Relaxed point defects in SrAlSiN3 (Cc)

Each is one defect in a periodic cell, named by the atoms that it adds and removes. Nearby atoms may have rearranged, and its site needn't be the most stable one. Unless it was free, the lattice is the bulk crystal's, which may come from another functional.

Sr in place of one N atom (Al12N35Si12Sr13, charge +3), loosely relaxed in r2SCAN:
72
Lattice="9.8646 0 0.0343 4.9323 -8.6437 0.0172 0.0181 0 -10.3157" pbc="T T T"
N 9.944 -1.781 -10.214
N 12.474 -6.469 -9.75
N 7.316 -6.348 -9.594
N 7.579 -3.626 -9.589
N 2.626 -0.715 -9.638
N 2.303 -3.504 -9.485
N 7.215 -0.584 -9.502
Si 6.784 -6.572 -7.981
Al 12.669 -6.549 -8
Al 3.166 -0.858 -7.853
Al 8.139 -3.753 -7.82
Sr 5.013 -3.704 -7.839
Si 11.652 -3.743 -7.776
Si 6.698 -0.822 -7.823
Sr 9.762 -6.89 -7.74
N 9.972 -4.103 -7.689
N 5.002 -1.053 -7.748
Sr 9.906 -1.139 -7.73
N 7.466 -7.884 -7.052
N 7.558 -2.121 -7.066
N 12.618 -5.014 -7.029
N 12.174 -7.968 -6.93
N 7.133 -5.14 -6.931
N 2.3 -2.28 -6.927
Sr 4.816 -6.606 -6.176
Si 1.767 -2.057 -5.25
Al 8.097 -2.033 -5.27
Al 8.079 -7.726 -5.247
Si 11.656 -7.744 -5.198
N 9.948 -7.424 -5.159
Al 3.159 -4.757 -5.199
Si 6.686 -4.829 -5.201
N 4.999 -4.41 -5.196
N 9.933 -1.864 -5.181
Sr 4.947 -1.72 -5.179
Sr 9.881 -4.657 -5.131
N 12.656 -6.505 -4.486
N 7.605 -3.628 -4.452
N 2.581 -0.721 -4.504
N 7.01 -6.392 -4.37
N 7.235 -0.604 -4.36
Sr 5.107 -8.302 -4.288
N 2.235 -3.469 -4.314
Al 8.097 -3.759 -2.653
Al 3.169 -0.865 -2.705
Si 6.685 -0.853 -2.662
Sr 9.891 -6.831 -2.568
Si 6.669 -6.556 -2.583
Al 13.056 -6.592 -2.62
Sr 4.97 -3.889 -2.579
Si 11.627 -3.732 -2.589
N 4.994 -1.149 -2.629
N 9.93 -4.009 -2.519
N 4.995 -6.849 -2.381
Sr 9.847 -1.444 -2.261
N 7.571 -7.879 -1.944
N 12.514 -4.992 -1.886
N 12.122 -8.025 -1.789
N 7.194 -5.108 -1.764
N 7.518 -2.152 -1.849
N 2.278 -2.261 -1.731
Al 8.122 -7.792 -0.158
Si 11.597 -7.808 -0.116
Si 6.69 -4.865 -0.082
Al 3.214 -4.841 -0.146
Sr 4.936 -1.741 -0.073
Sr 4.951 -7.588 -0.005
N 9.93 -7.506 -0.022
Sr 9.887 -4.725 0.027
N 5.018 -4.553 0.013
Si 1.771 -2.043 -0.024
Al 8.07 -2.028 -0.027

Sr in place of one N atom (Al12N35Si12Sr13, charge +5), relaxed in r2SCAN:
72
Lattice="9.8646 0 0.0343 4.9323 -8.6437 0.0172 0.0181 0 -10.3157" pbc="T T T"
Si 1.729 -1.998 -10.283
N 9.984 -7.2 -10.25
Sr 4.909 -2.07 -10.028
N 7.397 -3.55 -9.598
N 2.623 -0.707 -9.581
N 7.004 -0.555 -9.623
N 2.225 -3.54 -9.462
Sr 12.438 -6.451 -9.357
N 7.11 -6.361 -9.428
Al 8.037 -3.707 -7.815
Al 3.12 -0.85 -7.767
Si 6.598 -0.826 -7.829
N 4.886 -6.93 -7.688
Si 6.617 -6.624 -7.725
Sr 4.899 -4.088 -7.732
N 9.878 -4.026 -7.732
Si 11.561 -3.726 -7.716
N 4.932 -1.159 -7.691
Sr 9.871 -1.062 -7.67
Sr 9.695 -6.777 -7.597
N 7.552 -2.059 -7.072
N 12.44 -5.037 -7.003
N 11.966 -8.006 -6.947
N 7.469 -7.909 -6.913
N 7.17 -5.148 -6.894
N 2.25 -2.277 -6.875
Al 13.199 -6.686 -6.72
Al 8.091 -1.987 -5.256
Sr 4.943 -1.898 -5.302
Si 11.54 -7.84 -5.194
Si 6.697 -4.91 -5.211
Al 3.191 -4.794 -5.2
N 5 -4.592 -5.177
Sr 9.818 -4.593 -5.186
Si 1.767 -2.011 -5.181
Al 8.165 -7.778 -5.131
N 9.938 -1.689 -5.092
Sr 5.28 -7.742 -4.986
N 9.939 -7.359 -5.035
N 12.756 -6.637 -4.719
N 7.522 -3.593 -4.461
N 7.029 -0.674 -4.359
N 7.268 -6.341 -4.26
N 2.24 -3.495 -4.329
N 2.736 -0.788 -4.329
Al 13.142 -6.66 -2.749
Sr 5.142 -3.952 -2.722
Si 11.599 -3.778 -2.664
Al 8.121 -3.723 -2.689
Si 6.792 -0.819 -2.657
N 5.06 -6.919 -2.576
Si 6.732 -6.59 -2.584
Sr 9.82 -6.58 -2.594
N 9.934 -3.952 -2.557
Sr 9.962 -1.185 -2.539
Al 3.278 -0.823 -2.483
N 12.455 -5.108 -1.98
N 7.615 -2.118 -1.931
N 5.157 -0.765 -1.933
N 12.203 -7.966 -1.8
N 7.544 -7.885 -1.774
N 7.219 -5.112 -1.702
N 2.49 -2.441 -1.596
Si 10.999 -8.371 -0.602
Al 3.196 -4.136 -0.599
Sr 5.177 -7.727 -0.14
N 4.857 -4.661 -0.066
Al 8.035 -1.967 -0.1
Al 8.125 -7.701 -0.009
Si 6.597 -4.898 -0.043
Sr 9.67 -4.526 0.012
N 9.896 -1.715 0.025

Sr in place of one N atom (Al12N35Si12Sr13, charge -1), loosely relaxed in r2SCAN:
72
Lattice="9.8646 0 0.0343 4.9323 -8.6437 0.0172 0.0181 0 -10.3157" pbc="T T T"
N 9.929 -7.456 -10.252
Sr 5.045 -7.41 -10.245
N 2.856 -0.943 -9.673
N 12.544 -6.488 -9.571
N 7.534 -3.549 -9.619
N 2.189 -3.557 -9.501
N 7.233 -0.573 -9.432
Sr 8.31 -5.817 -8.99
Si 6.49 -6.895 -7.771
Sr 5.04 -4.186 -7.813
Si 11.589 -3.765 -7.775
Al 3.226 -0.931 -7.833
Si 6.725 -0.859 -7.753
Al 12.983 -6.679 -7.747
N 9.901 -3.994 -7.697
Al 8.1 -3.617 -7.729
N 5.05 -1.179 -7.681
Sr 9.936 -1.094 -7.718
N 4.84 -7.081 -7.472
Sr 10.055 -7.099 -7.493
N 12.438 -5.06 -7.014
N 7.627 -2.054 -6.972
N 7.587 -7.991 -6.935
N 2.264 -2.302 -6.941
N 12.106 -8.055 -6.799
N 7.26 -5.094 -6.829
Al 3.175 -4.917 -5.282
Al 8.113 -7.811 -5.155
Si 6.682 -4.889 -5.211
Sr 9.805 -4.705 -5.181
N 4.986 -4.588 -5.172
Si 1.779 -2.053 -5.244
Al 8.158 -1.968 -5.192
Sr 5.028 -1.877 -5.187
Si 11.637 -7.798 -5.095
Sr 4.942 -7.605 -5.061
N 9.972 -1.685 -5.109
N 9.948 -7.486 -5.024
N 7.519 -3.554 -4.476
N 2.713 -0.832 -4.488
N 12.529 -6.508 -4.409
N 2.234 -3.548 -4.38
N 7.16 -6.383 -4.332
N 7.222 -0.609 -4.268
N 9.875 -4.022 -2.654
Al 8.058 -3.674 -2.714
Si 11.564 -3.75 -2.685
Al 3.215 -0.919 -2.709
Si 6.656 -6.58 -2.634
Al 13.016 -6.639 -2.602
Sr 4.822 -3.914 -2.645
N 5.024 -1.214 -2.554
Si 6.695 -0.846 -2.591
N 4.97 -6.924 -2.523
Sr 9.863 -6.801 -2.498
Sr 9.94 -1.008 -2.511
N 7.573 -7.934 -2.011
N 12.351 -5.051 -1.861
N 7.046 -5.006 -1.919
N 2.236 -2.307 -1.806
N 7.643 -2.07 -1.848
N 12.073 -8.007 -1.698
Al 8.037 -7.945 -0.178
Si 6.482 -4.844 -0.201
Sr 9.999 -4.403 -0.193
N 4.838 -4.334 -0.165
Al 3.109 -4.865 -0.129
Si 1.813 -2.059 -0.078
Al 8.147 -1.939 -0.053
Si 11.611 -7.747 0.002
Sr 5.074 -1.819 0.016
N 9.992 -1.675 0.024

Sr in place of one N atom (Al12N35Si12Sr13, charge -3), loosely relaxed in r2SCAN:
72
Lattice="9.8646 0 0.0343 4.9323 -8.6437 0.0172 0.0181 0 -10.3157" pbc="T T T"
Sr 5.101 -1.842 -10.293
Sr 5.091 -7.388 -10.194
N 2.85 -0.947 -9.71
N 12.578 -6.512 -9.566
N 7.528 -3.545 -9.628
N 2.201 -3.572 -9.493
N 7.265 -0.605 -9.44
Sr 8.438 -5.771 -8.868
Al 3.188 -0.901 -7.856
Sr 4.985 -4.171 -7.822
Si 11.56 -3.747 -7.773
Si 6.716 -0.846 -7.769
Si 6.511 -6.836 -7.718
Al 12.967 -6.669 -7.734
N 9.868 -3.859 -7.677
Al 8.048 -3.577 -7.749
N 5.032 -1.22 -7.698
Sr 9.908 -1.071 -7.732
Sr 10.057 -7.265 -7.611
N 4.836 -6.995 -7.471
N 12.386 -5.056 -7
N 7.596 -2.036 -6.954
N 7.459 -8.045 -6.867
N 2.267 -2.292 -6.943
N 12.151 -8.073 -6.777
N 7.144 -5.042 -6.846
Al 3.148 -4.917 -5.274
Sr 9.763 -4.801 -5.262
Al 8.116 -7.805 -5.153
Si 6.644 -4.872 -5.214
Si 1.775 -2.043 -5.247
Al 8.167 -1.966 -5.194
Sr 5.03 -1.869 -5.191
Si 11.636 -7.803 -5.099
Sr 4.959 -7.591 -5.084
N 4.951 -4.582 -5.127
N 9.973 -1.648 -5.109
N 9.949 -7.536 -5.022
N 7.508 -3.548 -4.49
N 2.721 -0.838 -4.461
N 12.521 -6.512 -4.401
N 2.202 -3.55 -4.397
N 7.17 -6.366 -4.337
N 7.227 -0.615 -4.266
N 9.871 -4.046 -2.69
Si 11.554 -3.76 -2.7
Al 8.061 -3.683 -2.736
Al 3.224 -0.9 -2.684
Si 6.667 -6.57 -2.63
Al 13.038 -6.649 -2.601
Sr 4.819 -3.897 -2.616
Si 6.712 -0.845 -2.592
N 4.987 -6.939 -2.53
Sr 9.902 -6.806 -2.461
N 5.038 -1.213 -2.536
Sr 9.943 -0.981 -2.513
N 7.587 -7.911 -1.977
N 12.363 -5.054 -1.87
N 7.012 -4.982 -1.948
N 7.662 -2.078 -1.866
N 2.243 -2.315 -1.824
N 12.135 -8.032 -1.694
Si 6.562 -4.905 -0.187
N 4.872 -4.396 -0.155
Sr 9.934 -4.386 -0.236
Al 8.089 -7.878 -0.115
Al 3.118 -4.886 -0.125
Si 1.813 -2.089 -0.094
Al 8.166 -1.961 -0.068
Si 11.643 -7.767 0.011
N 9.966 -7.483 0.013
N 10.003 -1.679 0.006

Sr in place of one N atom (Al12N35Si12Sr13, charge +2, atomic moments summing to 0.5 μB), loosely relaxed in r2SCAN:
72
Lattice="9.8646 0 0.0343 4.9323 -8.6437 0.0172 0.0181 0 -10.3157" pbc="T T T"
Sr 4.974 -7.53 -10.265
N 9.933 -1.776 -10.223
N 12.375 -6.421 -9.782
N 7.39 -6.309 -9.579
N 7.556 -3.598 -9.567
N 2.6 -0.706 -9.629
N 2.321 -3.484 -9.497
N 7.206 -0.567 -9.495
Al 12.697 -6.601 -8.041
Si 6.821 -6.496 -7.948
Sr 5.046 -3.775 -7.837
Al 8.171 -3.723 -7.809
Si 11.676 -3.739 -7.784
N 4.989 -1.099 -7.75
Al 3.162 -0.852 -7.846
Si 6.679 -0.819 -7.81
Sr 9.76 -6.864 -7.732
N 9.994 -4.049 -7.717
Sr 9.908 -1.152 -7.732
N 12.592 -5.035 -7.051
N 7.568 -2.103 -7.058
N 7.468 -7.878 -7.041
N 12.083 -7.973 -6.916
N 7.323 -5.126 -6.863
N 2.303 -2.276 -6.925
Sr 4.756 -6.774 -6.344
N 5.007 -4.521 -5.257
Si 1.767 -2.059 -5.251
Al 8.091 -2.019 -5.255
Si 11.632 -7.751 -5.19
Al 8.089 -7.728 -5.243
Si 6.7 -4.869 -5.202
Al 3.164 -4.812 -5.233
Sr 9.858 -4.653 -5.154
Sr 4.944 -1.757 -5.185
N 9.932 -1.845 -5.161
N 9.933 -7.419 -5.13
N 12.629 -6.517 -4.474
N 2.592 -0.727 -4.503
N 7.556 -3.609 -4.432
N 7.208 -0.609 -4.353
Sr 5.168 -8.244 -4.285
N 7.067 -6.39 -4.32
N 2.257 -3.481 -4.334
Al 8.098 -3.744 -2.654
Al 3.167 -0.865 -2.703
Si 6.672 -0.854 -2.659
Sr 9.872 -6.82 -2.574
Al 13.049 -6.591 -2.622
Si 6.685 -6.544 -2.556
Sr 4.98 -3.919 -2.595
Si 11.63 -3.724 -2.608
N 4.986 -1.169 -2.624
N 9.932 -3.996 -2.535
N 4.998 -6.813 -2.361
Sr 9.829 -1.411 -2.271
N 7.555 -7.887 -1.927
N 12.526 -4.975 -1.901
N 12.107 -8.022 -1.794
N 7.513 -2.145 -1.84
N 7.219 -5.097 -1.747
N 2.262 -2.25 -1.742
Al 3.206 -4.832 -0.156
Al 8.112 -7.792 -0.143
Si 11.576 -7.803 -0.124
Si 6.708 -4.858 -0.07
Sr 4.923 -1.752 -0.05
N 9.909 -7.547 -0.032
Sr 9.891 -4.734 0.028
N 5.022 -4.581 0.006
Si 1.76 -2.033 -0.031
Al 8.061 -2.011 -0.021

Sr in place of one N atom (Al12N35Si12Sr13, charge +4, atomic moments summing to 0.5 μB), loosely relaxed in r2SCAN:
72
Lattice="9.8646 0 0.0343 4.9323 -8.6437 0.0172 0.0181 0 -10.3157" pbc="T T T"
Sr 9.726 -4.546 -10.263
Si 1.729 -1.993 -10.277
Sr 4.877 -2.065 -10.017
N 7.417 -3.556 -9.595
N 2.606 -0.694 -9.573
N 6.985 -0.589 -9.633
N 2.246 -3.512 -9.454
Sr 12.381 -6.492 -9.429
N 7.11 -6.361 -9.428
Al 8.03 -3.689 -7.805
Al 3.118 -0.839 -7.762
Si 6.588 -0.824 -7.833
N 4.909 -6.913 -7.65
Si 6.631 -6.615 -7.719
Sr 4.883 -4.112 -7.743
N 9.862 -3.949 -7.689
Si 11.555 -3.734 -7.72
N 4.927 -1.166 -7.686
Sr 9.871 -1.067 -7.675
Sr 9.718 -6.725 -7.618
N 7.544 -2.046 -7.067
N 11.959 -8 -6.954
N 12.438 -5.021 -6.978
N 7.478 -7.9 -6.913
N 7.175 -5.136 -6.888
N 2.251 -2.272 -6.874
Al 13.188 -6.676 -6.759
Al 8.103 -1.989 -5.257
Sr 4.942 -1.894 -5.302
Si 11.542 -7.837 -5.199
Si 6.703 -4.904 -5.202
Al 3.201 -4.797 -5.196
N 5.011 -4.571 -5.16
Sr 9.838 -4.596 -5.182
Si 1.775 -2.009 -5.183
Al 8.173 -7.771 -5.142
N 9.945 -1.685 -5.083
Sr 5.272 -7.736 -5
N 9.946 -7.351 -5.03
N 12.755 -6.637 -4.718
N 7.545 -3.595 -4.458
N 7.04 -0.677 -4.376
N 7.263 -6.344 -4.259
N 2.248 -3.493 -4.32
N 2.74 -0.783 -4.342
Al 13.135 -6.666 -2.744
Sr 5.152 -3.922 -2.703
Si 11.603 -3.776 -2.653
Al 8.133 -3.727 -2.678
Si 6.783 -0.836 -2.68
N 5.05 -6.937 -2.572
Si 6.721 -6.603 -2.584
Sr 9.803 -6.583 -2.577
N 9.94 -3.966 -2.551
Sr 9.983 -1.174 -2.53
Al 3.281 -0.836 -2.502
N 12.461 -5.109 -1.969
N 5.15 -0.824 -1.972
N 7.636 -2.111 -1.943
N 12.161 -7.976 -1.827
N 7.542 -7.9 -1.789
N 7.22 -5.123 -1.707
N 2.479 -2.439 -1.595
Si 10.982 -8.409 -0.61
Al 3.206 -4.147 -0.579
Sr 5.146 -7.71 -0.101
N 4.883 -4.633 -0.076
Al 8.042 -1.981 -0.106
Al 8.114 -7.713 -0.016
N 9.933 -7.262 0.033
Si 6.614 -4.895 -0.043
N 9.896 -1.713 0.026

Sr in place of one N atom (Al12N35Si12Sr13, charge -2, atomic moments summing to 0.5 μB), loosely relaxed in r2SCAN:
72
Lattice="9.8646 0 0.0343 4.9323 -8.6437 0.0172 0.0181 0 -10.3157" pbc="T T T"
N 9.953 -7.479 -10.266
Sr 5.056 -7.403 -10.243
N 2.866 -0.951 -9.692
N 12.564 -6.501 -9.568
N 7.528 -3.547 -9.619
N 2.203 -3.564 -9.493
N 7.251 -0.584 -9.432
Sr 8.38 -5.793 -8.917
Si 6.492 -6.908 -7.784
Sr 5.031 -4.208 -7.819
Si 11.581 -3.761 -7.774
Al 3.213 -0.933 -7.844
Si 6.729 -0.854 -7.756
Al 12.975 -6.678 -7.741
N 9.89 -3.93 -7.686
Al 8.08 -3.589 -7.732
N 5.049 -1.195 -7.689
Sr 9.935 -1.092 -7.723
Sr 10.055 -7.202 -7.567
N 4.837 -7.061 -7.474
N 12.423 -5.06 -7.008
N 7.631 -2.032 -6.961
N 7.539 -8.022 -6.914
N 2.269 -2.303 -6.937
N 12.121 -8.061 -6.786
N 7.222 -5.043 -6.832
Al 3.163 -4.914 -5.279
Al 8.113 -7.807 -5.156
Si 6.666 -4.873 -5.217
Sr 9.778 -4.753 -5.221
N 4.97 -4.585 -5.15
Si 1.778 -2.048 -5.241
Al 8.165 -1.961 -5.187
Sr 5.029 -1.875 -5.188
Si 11.63 -7.794 -5.096
Sr 4.945 -7.593 -5.075
N 9.975 -1.662 -5.104
N 9.942 -7.499 -5.031
N 7.505 -3.54 -4.477
N 2.716 -0.832 -4.473
N 12.522 -6.505 -4.407
N 2.216 -3.549 -4.387
N 7.161 -6.373 -4.34
N 7.221 -0.605 -4.266
N 9.865 -4.027 -2.673
Si 11.553 -3.753 -2.691
Al 8.051 -3.671 -2.723
Al 3.216 -0.904 -2.693
Si 6.654 -6.569 -2.639
Al 13.02 -6.641 -2.604
Sr 4.808 -3.901 -2.63
Si 6.7 -0.84 -2.59
N 4.972 -6.934 -2.531
Sr 9.875 -6.795 -2.462
N 5.027 -1.208 -2.543
Sr 9.942 -1 -2.51
N 7.568 -7.917 -1.989
N 12.35 -5.052 -1.863
N 7.007 -4.985 -1.948
N 2.239 -2.31 -1.815
N 7.649 -2.067 -1.849
N 12.102 -8.016 -1.692
Si 6.533 -4.885 -0.199
N 4.863 -4.38 -0.16
Sr 9.961 -4.382 -0.213
Al 8.056 -7.911 -0.143
Al 3.116 -4.875 -0.126
Si 1.818 -2.075 -0.085
Al 8.159 -1.947 -0.054
Si 11.623 -7.755 0.007
Sr 5.086 -1.84 0.019
N 10.001 -1.673 0.019

Al in place of one N atom (Al13N35Si12Sr12, charge +2), relaxed in r2SCAN:
72
Lattice="9.8646 0 0.0343 4.9323 -8.6437 0.0172 0.0181 0 -10.3157" pbc="T T T"
N 9.931 -1.723 -10.258
N 12.49 -6.512 -9.671
N 7.63 -3.645 -9.555
N 2.586 -0.708 -9.626
N 7.268 -6.362 -9.471
N 2.357 -3.465 -9.522
N 7.178 -0.609 -9.474
Sr 5.287 -3.529 -7.961
Al 12.719 -6.833 -7.886
Si 6.9 -6.403 -7.762
Al 8.315 -3.719 -7.798
Si 11.774 -3.732 -7.804
N 4.944 -1.128 -7.77
Al 3.134 -0.855 -7.847
Si 6.629 -0.843 -7.801
Sr 9.753 -6.859 -7.692
N 10.114 -4.096 -7.709
Sr 9.923 -1.075 -7.701
N 2.92 -5.046 -7.17
N 7.549 -2.138 -7.066
N 7.426 -7.896 -7.02
Al 4.746 -5.96 -7.009
N 11.858 -8.049 -6.869
N 2.309 -2.277 -6.905
N 7.639 -5.132 -6.756
N 5.066 -4.902 -5.458
Al 8.047 -7.789 -5.21
Si 11.535 -7.81 -5.156
Si 6.799 -4.983 -5.196
Al 3.165 -4.947 -5.248
Si 1.736 -2.078 -5.231
Al 8.052 -2.054 -5.235
Sr 4.878 -1.779 -5.159
N 9.856 -7.51 -5.071
Sr 9.855 -4.692 -5.121
N 9.898 -1.846 -5.149
Sr 4.939 -7.871 -4.878
N 2.534 -0.752 -4.467
N 12.461 -6.533 -4.44
N 7.427 -3.619 -4.383
N 2.32 -3.532 -4.354
N 7.175 -6.415 -4.266
N 7.173 -0.641 -4.338
Al 3.137 -0.88 -2.691
Sr 9.829 -6.829 -2.558
Si 6.672 -6.637 -2.582
Al 13.005 -6.642 -2.618
Sr 4.997 -3.992 -2.575
N 9.934 -4.037 -2.569
Al 8.098 -3.763 -2.624
Si 11.632 -3.75 -2.606
N 4.963 -1.212 -2.621
Si 6.653 -0.884 -2.643
N 4.974 -6.938 -2.509
Sr 9.858 -1.195 -2.481
N 7.543 -7.923 -1.855
N 12.523 -5.011 -1.854
N 12.067 -8.047 -1.759
N 2.235 -2.265 -1.763
N 7.526 -2.155 -1.842
N 7.211 -5.168 -1.723
Al 8.101 -7.77 -0.082
Si 11.581 -7.809 -0.078
Al 3.228 -4.877 -0.095
Si 1.738 -2.019 -0.064
Sr 4.862 -1.713 -0.116
Sr 4.984 -7.577 0.013
N 9.911 -7.492 0.022
Si 6.732 -4.9 -0.043
Sr 9.959 -4.712 0.016
N 5.048 -4.58 0.013
Al 8.088 -2.018 -0.046

Al in place of one N atom (Al13N35Si12Sr12, charge +4), loosely relaxed in r2SCAN:
72
Lattice="9.8646 0 0.0343 4.9323 -8.6437 0.0172 0.0181 0 -10.3157" pbc="T T T"
N 9.997 -7.396 -10.233
N 4.79 -4.745 -10.149
N 7.408 -3.623 -9.574
N 2.587 -0.738 -9.646
N 7.109 -6.408 -9.454
N 2.176 -3.545 -9.538
N 7.237 -0.576 -9.466
Al 3.638 -5.832 -8.987
N 4.844 -6.867 -7.805
Si 6.627 -6.611 -7.766
Al 8.089 -3.796 -7.805
Si 11.585 -3.76 -7.811
N 4.95 -1.092 -7.762
Al 3.115 -0.865 -7.838
Si 6.649 -0.872 -7.802
Sr 9.87 -6.885 -7.678
N 9.92 -4.121 -7.712
Sr 5.104 -3.667 -7.651
Sr 9.798 -1.095 -7.741
N 12.651 -5.062 -7.282
N 7.43 -7.925 -6.973
N 2.247 -2.314 -6.962
N 7.479 -2.19 -7.04
N 7.151 -5.169 -6.884
N 12.034 -8.142 -6.827
Al 13.145 -6.756 -6.741
Al 3.229 -4.772 -5.262
Si 1.699 -2.05 -5.285
Al 8.121 -7.768 -5.193
Si 6.666 -4.909 -5.196
N 5.001 -4.49 -5.176
Al 8.057 -2.03 -5.247
N 9.885 -1.752 -5.195
Si 11.581 -7.879 -5.145
Sr 9.748 -4.698 -5.136
Sr 4.922 -1.716 -5.149
Sr 5.238 -7.834 -5.005
N 9.939 -7.466 -5.048
N 12.74 -6.583 -4.777
N 2.568 -0.771 -4.457
N 7.517 -3.624 -4.415
N 2.154 -3.529 -4.438
N 7.214 -6.36 -4.284
N 7.196 -0.634 -4.272
Al 13.14 -6.712 -2.757
Sr 5.1 -3.836 -2.73
Si 11.569 -3.817 -2.733
Al 3.173 -0.891 -2.655
N 5.042 -7.084 -2.605
Si 6.692 -6.641 -2.601
N 9.901 -4.071 -2.554
Al 8.07 -3.792 -2.63
Sr 9.814 -1.259 -2.606
N 4.986 -1.145 -2.567
Si 6.673 -0.859 -2.599
Sr 9.874 -6.855 -2.502
N 12.554 -5.08 -2.125
N 7.58 -7.916 -1.828
N 7.5 -2.176 -1.849
N 12.144 -8.003 -1.748
N 7.073 -5.144 -1.688
N 2.39 -2.457 -1.69
Al 3.128 -4.248 -0.611
Sr 5.08 -7.84 -0.165
Si 1.696 -2.038 -0.052
Al 8.041 -2.035 -0.07
Al 8.121 -7.743 -0.04
Si 11.687 -7.721 -0.022
Si 6.571 -4.954 0
Sr 9.752 -4.668 0.023
N 9.883 -1.792 -0.018
Sr 4.982 -1.639 -0.016

Al in place of one N atom (Al13N35Si12Sr12, charge +6), loosely relaxed in r2SCAN:
72
Lattice="9.8646 0 0.0343 4.9323 -8.6437 0.0172 0.0181 0 -10.3157" pbc="T T T"
Sr 4.906 -1.851 -10.278
N 9.95 -7.357 -10.249
N 4.795 -4.678 -10.153
N 7.393 -3.597 -9.557
N 2.594 -0.751 -9.621
N 2.203 -3.562 -9.515
N 7.211 -0.52 -9.509
N 7.096 -6.395 -9.443
Al 3.94 -5.443 -8.725
N 4.849 -6.778 -7.786
Al 8.13 -3.769 -7.801
Si 11.593 -3.718 -7.787
N 4.956 -1.036 -7.769
Al 3.115 -0.84 -7.816
Si 6.644 -0.815 -7.797
Sr 9.825 -6.86 -7.657
Si 6.651 -6.574 -7.746
N 9.944 -4.106 -7.703
Sr 9.842 -1.066 -7.712
Sr 5.257 -3.482 -7.46
N 12.699 -4.991 -7.248
N 7.505 -2.137 -7.071
N 7.404 -7.91 -6.959
N 7.188 -5.142 -6.862
N 2.259 -2.285 -6.935
N 12.022 -8.09 -6.846
Al 13.129 -6.723 -6.732
Si 1.698 -2.034 -5.258
Si 11.556 -7.861 -5.153
Al 8.092 -7.753 -5.176
Si 6.686 -4.911 -5.166
Al 3.243 -4.751 -5.231
N 5.016 -4.499 -5.154
Al 8.055 -2.013 -5.249
N 9.883 -1.743 -5.187
N 9.914 -7.464 -5.056
Sr 9.754 -4.658 -5.137
Sr 4.863 -1.655 -5.077
Sr 5.223 -7.817 -4.982
N 12.719 -6.566 -4.777
N 7.519 -3.605 -4.414
N 2.17 -3.513 -4.406
N 2.549 -0.752 -4.418
N 7.208 -6.355 -4.251
N 7.157 -0.631 -4.295
Al 13.108 -6.697 -2.785
Sr 5.094 -3.859 -2.732
Si 11.553 -3.821 -2.719
N 5.001 -7.059 -2.579
Sr 9.781 -6.791 -2.563
Si 6.657 -6.639 -2.579
Al 8.066 -3.776 -2.634
Sr 9.834 -1.248 -2.603
Al 3.152 -0.887 -2.613
Si 6.649 -0.893 -2.634
N 9.89 -4.052 -2.543
N 4.968 -1.151 -2.503
N 12.504 -5.11 -2.083
N 7.507 -2.161 -1.853
N 12.089 -7.998 -1.8
N 7.529 -7.923 -1.804
N 7.077 -5.139 -1.679
N 2.396 -2.479 -1.648
Al 3.102 -4.21 -0.636
Si 11.408 -8.033 -0.24
Sr 5.006 -7.806 -0.147
Al 8.045 -2.038 -0.08
Al 8.058 -7.756 -0.034
Si 6.605 -4.943 -0.001
Sr 9.745 -4.642 0.018
Si 1.682 -2.029 -0.029
N 9.874 -1.778 0.013

Al in place of one N atom (Al13N35Si12Sr12, charge -2), relaxed in r2SCAN:
72
Lattice="9.8646 0 0.0343 4.9323 -8.6437 0.0172 0.0181 0 -10.3157" pbc="T T T"
Sr 5.166 -1.749 -10.285
Sr 5.111 -7.509 -10.177
N 7.374 -3.354 -9.666
N 2.82 -0.929 -9.675
N 12.617 -6.491 -9.602
N 2.152 -3.577 -9.491
Al 7.607 -6.149 -9.403
N 7.358 -0.542 -9.404
Al 8.06 -3.899 -7.898
Al 13.014 -6.678 -7.756
Sr 4.981 -4.067 -7.789
Si 11.583 -3.769 -7.757
Al 3.202 -0.91 -7.825
Si 6.725 -0.873 -7.76
Sr 9.854 -6.899 -7.734
N 9.903 -3.983 -7.65
N 5.035 -1.178 -7.714
Sr 9.869 -1.165 -7.706
N 4.913 -7.011 -7.484
Si 6.616 -6.697 -7.513
N 12.461 -5.055 -7.018
N 7.579 -2.179 -7.035
N 7.503 -8.04 -6.853
N 12.073 -8.041 -6.854
N 2.276 -2.308 -6.923
N 7.137 -5.138 -6.714
Al 3.138 -4.92 -5.264
Al 8.112 -2.007 -5.253
Si 11.6 -7.783 -5.17
Sr 9.752 -4.708 -5.174
Si 1.748 -2.065 -5.233
Sr 4.999 -1.832 -5.205
Al 8.102 -7.813 -5.125
Sr 4.928 -7.65 -5.075
N 9.92 -7.452 -5.066
Si 6.611 -4.873 -5.102
N 4.93 -4.544 -5.094
N 9.934 -1.699 -5.117
N 2.677 -0.844 -4.453
N 12.526 -6.534 -4.423
N 2.165 -3.565 -4.368
N 7.508 -3.557 -4.442
N 7.132 -6.383 -4.292
N 7.188 -0.614 -4.342
Al 8.059 -3.68 -2.687
Al 3.225 -0.914 -2.697
Si 6.67 -6.575 -2.598
Al 13.071 -6.647 -2.619
N 9.856 -4.07 -2.582
Sr 4.769 -3.851 -2.626
Si 11.533 -3.773 -2.646
N 5.041 -1.201 -2.585
Si 6.719 -0.843 -2.645
N 5.004 -6.975 -2.483
Sr 9.969 -6.796 -2.509
Sr 9.946 -1.029 -2.522
N 7.652 -7.904 -2
N 12.377 -5.072 -1.881
N 6.984 -4.971 -1.915
N 7.662 -2.054 -1.886
N 2.247 -2.317 -1.803
N 12.184 -8.038 -1.746
Al 8.269 -8.005 -0.219
Si 6.47 -4.628 -0.221
N 4.804 -4.254 -0.153
Al 3.097 -4.856 -0.137
Si 1.798 -2.096 -0.077
Al 8.173 -1.893 -0.087
Si 11.749 -7.794 -0.032
N 10.079 -7.665 -0.039
Sr 9.834 -4.579 0.005
N 9.997 -1.674 0.016
